Relaxed crystal structures

Tb7Cu3Te12 (P1), relaxed in r2SCAN+rVV10:
{"group": "P1", "cell": {"a": 7.486, "b": 7.485, "c": 14.164, "alpha": 95, "beta": 95.02, "gamma": 119.97}, "sites": [["Tb", "1a", 0, 0, 0], ["Tb", "1a", 0.0852, 0.756, 0.2527], ["Tb", "1a", 0.1709, 0.5105, 0.5092], ["Tb", "1a", 0.33, 0.6735, 0.9996], ["Tb", "1a", 0.5021, 0.1699, 0.5091], ["Tb", "1a", 0.6729, 0.3467, 0.0001], ["Tb", "1a", 0.843, 0.8496, 0.5089], ["Cu", "1a", 0.2269, 0.2325, 0.6827], ["Cu", "1a", 0.5631, 0.9034, 0.6829], ["Cu", "1a", 0.6156, 0.6193, 0.8357], ["Te", "1a", 0.0443, 0.3802, 0.13], ["Te", "1a", 0.1321, 0.1371, 0.3802], ["Te", "1a", 0.2096, 0.8813, 0.6418], ["Te", "1a", 0.2883, 0.294, 0.8725], ["Te", "1a", 0.3804, 0.0525, 0.1301], ["Te", "1a", 0.4629, 0.7981, 0.3804], ["Te", "1a", 0.5547, 0.5535, 0.6397], ["Te", "1a", 0.6262, 0.9691, 0.8726], ["Te", "1a", 0.7077, 0.7169, 0.1307], ["Te", "1a", 0.7941, 0.4677, 0.3815], ["Te", "1a", 0.882, 0.2266, 0.6406], ["Te", "1a", 0.9621, 0.6301, 0.8701]]}

CaTbAlTe4 (Pnma), relaxed in r2SCAN+rVV10:
{"group": "Pnma", "cell": {"a": 15.268, "b": 8.893, "c": 7.178}, "sites": [["Ca", "4a", 0, 0, 0], ["Tb", "4c", 0.2643, 0.25, 0.9958], ["Al", "4c", 0.0906, 0.25, 0.409], ["Te", "4c", 0.0947, 0.25, 0.7675], ["Te", "4c", 0.4317, 0.25, 0.2273], ["Te", "8d", 0.1722, 0.0195, 0.2542]]}

TbMgAlTe4 (Pnma), relaxed in r2SCAN+rVV10:
{"group": "Pnma", "cell": {"a": 14.941, "b": 8.642, "c": 7.021}, "sites": [["Mg", "4a", 0, 0, 0], ["Tb", "4c", 0.2618, 0.25, 1.0061], ["Al", "4c", 0.0832, 0.25, 0.4104], ["Te", "4c", 0.0847, 0.25, 0.7779], ["Te", "4c", 0.4275, 0.25, 0.2624], ["Te", "8d", 0.1629, 0.0091, 0.2519]]}

CaTbGaTe4 (Pnma), relaxed in r2SCAN+rVV10:
{"group": "Pnma", "cell": {"a": 15.428, "b": 8.889, "c": 7.14}, "sites": [["Tb", "4a", 0, 0, 0], ["Ca", "4c", 0.2606, 0.25, 0.9918], ["Ga", "4c", 0.0843, 0.25, 0.3941], ["Te", "4c", 0.0863, 0.25, 0.7598], ["Te", "4c", 0.4255, 0.25, 0.2501], ["Te", "8d", 0.1632, 0.0149, 0.2483]]}

Ca4PrTb3Al4Te16 (P-1), relaxed in r2SCAN+rVV10:
{"group": "P-1", "cell": {"a": 15.429, "b": 8.947, "c": 7.166, "alpha": 90.06, "beta": 89.88, "gamma": 89.72}, "sites": [["Pr", "1a", 0, 0, 0], ["Tb", "1c", 0, 0.5, 0], ["Tb", "1f", 0.5, 0, 0.5], ["Tb", "1h", 0.5, 0.5, 0.5], ["Ca", "2i", 0.2623, 0.2527, 0.9909], ["Ca", "2i", 0.759, 0.2486, 0.5091], ["Al", "2i", 0.0878, 0.2566, 0.393], ["Al", "2i", 0.5845, 0.2494, 0.1065], ["Te", "2i", 0.0891, 0.2563, 0.7563], ["Te", "2i", 0.5845, 0.2495, 0.7418], ["Te", "2i", 0.4265, 0.2505, 0.2513], ["Te", "2i", 0.9277, 0.2587, 0.2605], ["Te", "2i", 0.1682, 0.022, 0.2555], ["Te", "2i", 0.1643, 0.4893, 0.2449], ["Te", "2i", 0.6627, 0.4823, 0.2504], ["Te", "2i", 0.6628, 0.0155, 0.2497]]}

CaTb2Al2GeTe8 (P21/m), relaxed in r2SCAN+rVV10:
{"group": "P2_1/m", "cell": {"a": 15.121, "b": 8.862, "c": 7.067, "beta": 90.1}, "sites": [["Tb", "2a", 0, 0, 0], ["Tb", "2d", 0.5, 0, 0.5], ["Ge", "2e", 0.2595, 0.25, 0.997], ["Ca", "2e", 0.7571, 0.25, 0.505], ["Al", "2e", 0.0919, 0.25, 0.3934], ["Al", "2e", 0.584, 0.25, 0.1087], ["Te", "2e", 0.091, 0.25, 0.763], ["Te", "2e", 0.5849, 0.25, 0.7411], ["Te", "2e", 0.4212, 0.25, 0.2464], ["Te", "2e", 0.9287, 0.25, 0.2597], ["Te", "4f", 0.1715, 0.0196, 0.2369], ["Te", "4f", 0.6644, 0.0104, 0.243]]}

Ca4PrTb3Al4Te16 (P1), relaxed in r2SCAN+rVV10:
{"group": "P1", "cell": {"a": 15.41, "b": 8.965, "c": 7.167, "alpha": 90.01, "beta": 90.02, "gamma": 89.73}, "sites": [["Ca", "1a", 0, 0, 0], ["Tb", "1a", -0.0015, 0.5055, 0.0002], ["Tb", "1a", 0.5064, 0.0011, 0.5009], ["Tb", "1a", 0.5065, 0.5037, 0.5009], ["Pr", "1a", 0.2595, 0.2527, 0.9902], ["Ca", "1a", 0.7462, 0.7513, 0.0125], ["Ca", "1a", 0.7671, 0.2475, 0.5118], ["Ca", "1a", 0.2377, 0.7548, 0.496], ["Al", "1a", 0.0866, 0.2565, 0.3934], ["Al", "1a", 0.9157, 0.7492, 0.6075], ["Al", "1a", 0.5892, 0.2524, 0.1064], ["Al", "1a", 0.4204, 0.752, 0.9017], ["Te", "1a", 0.0877, 0.2565, 0.7564], ["Te", "1a", 0.917, 0.7482, 0.2458], ["Te", "1a", 0.588, 0.252, 0.742], ["Te", "1a", 0.4159, 0.7528, 0.2652], ["Te", "1a", 0.4301, 0.2532, 0.2541], ["Te", "1a", 0.5771, 0.7518, 0.7549], ["Te", "1a", 0.9305, 0.2573, 0.254], ["Te", "1a", 0.0745, 0.7463, 0.7476], ["Te", "1a", 0.1694, 0.0237, 0.2574], ["Te", "1a", 0.8347, 0.98, 0.7473], ["Te", "1a", 0.1663, 0.4907, 0.2488], ["Te", "1a", 0.8373, 0.5145, 0.7529], ["Te", "1a", 0.6665, 0.4843, 0.2515], ["Te", "1a", 0.3411, 0.5218, 0.7512], ["Te", "1a", 0.6656, 0.0179, 0.2498], ["Te", "1a", 0.3414, 0.9842, 0.7517]]}
